Computed properties of KGaGeO4 (C2)

KGaGeO4 was modelled from NaGaGeO4 (I-4; itself a constructed crystal) by replacing Na by K, then rearranging the Ga and Ge atoms into a pattern of space group C2.

r2SCAN: meta-GGA DFT (VASP), gave the structure
HSE06: hybrid DFT (VASP), at the r2SCAN geometry
PBEsol: plane-wave DFT (VASP), relaxed for itself

Computing times, on virtual CPUs of a shared Intel Xeon server
Method | k-points | One run
r2SCAN (VASP) | 4×4×4 | 3 min on 12 CPUs
PBEsol (VASP) | 4×4×4 | 4.1 min on 6 CPUs
SCAN (VASP) | 4×4×4 | 8.2 min on 6 CPUs
CAM-B3LYP (VASP) | 2×2×2 | 5.3 min on 16 CPUs
HSE06 (VASP) | 2×2×2 | 5 min on 16 CPUs
One run is the wall time to compute the 21-atom cell from scratch, at fixed geometry with those k-points, plus any analysis of its bands, orbitals and charges, which differs between methods.

Method | Band gap (eV) | Formation energy (eV/atom) | Volume per atom (Å³) | Harmonic-mean electron mass (m_e)
r2SCAN | 3.29 | −1.990 | 16.27 | 0.467
HSE06 | 4.50 | n/a | n/a | n/a
PBEsol | 2.72 | −1.876 | 16.18 | 0.468

In r2SCAN the gap is direct in this ordered cell; the valence edge is mainly O p. CAM-B3LYP typically makes a semiconductor's gap 2.5 eV too wide. The hybrid CAM-B3LYP in the program VASP disagrees on the band gap, giving 7.76 eV.

At 0 K, the machine-learned potential MACE-MPA-0 finds no imaginary vibration at the zone centre. In r2SCAN another ordering, of space group I-4, lies 28 meV/atom lower.

data_KGaGeO4
_symmetry_space_group_name_H-M 'C2'
_symmetry_Int_Tables_number 5
_cell_length_a 7.77
_cell_length_b 22.586
_cell_length_c 5.497
_cell_angle_alpha 90
_cell_angle_beta 134.89
_cell_angle_gamma 90
loop_
_atom_site_label
_atom_site_fract_x
_atom_site_fract_y
_atom_site_fract_z
O1 0.3708 0.6229 0.1157
O2 0.3756 0.9549 0.1093
O3 0.384 0.292 0.1328
O4 0.2622 0.0405 0.638
O5 0.2579 0.3737 0.6396
O6 0.2485 0.2148 0.3698
K1 0 0.006 0
K2 0 0.3357 0
K3 0 0.6605 0
Ga1 0 0.0832 0.5
Ga2 0 0.4176 0.5
Ge1 0 0.7501 0.5
Ga3 0 0.1659 0
Ge2 0 0.4993 0
Ge3 0 0.8339 0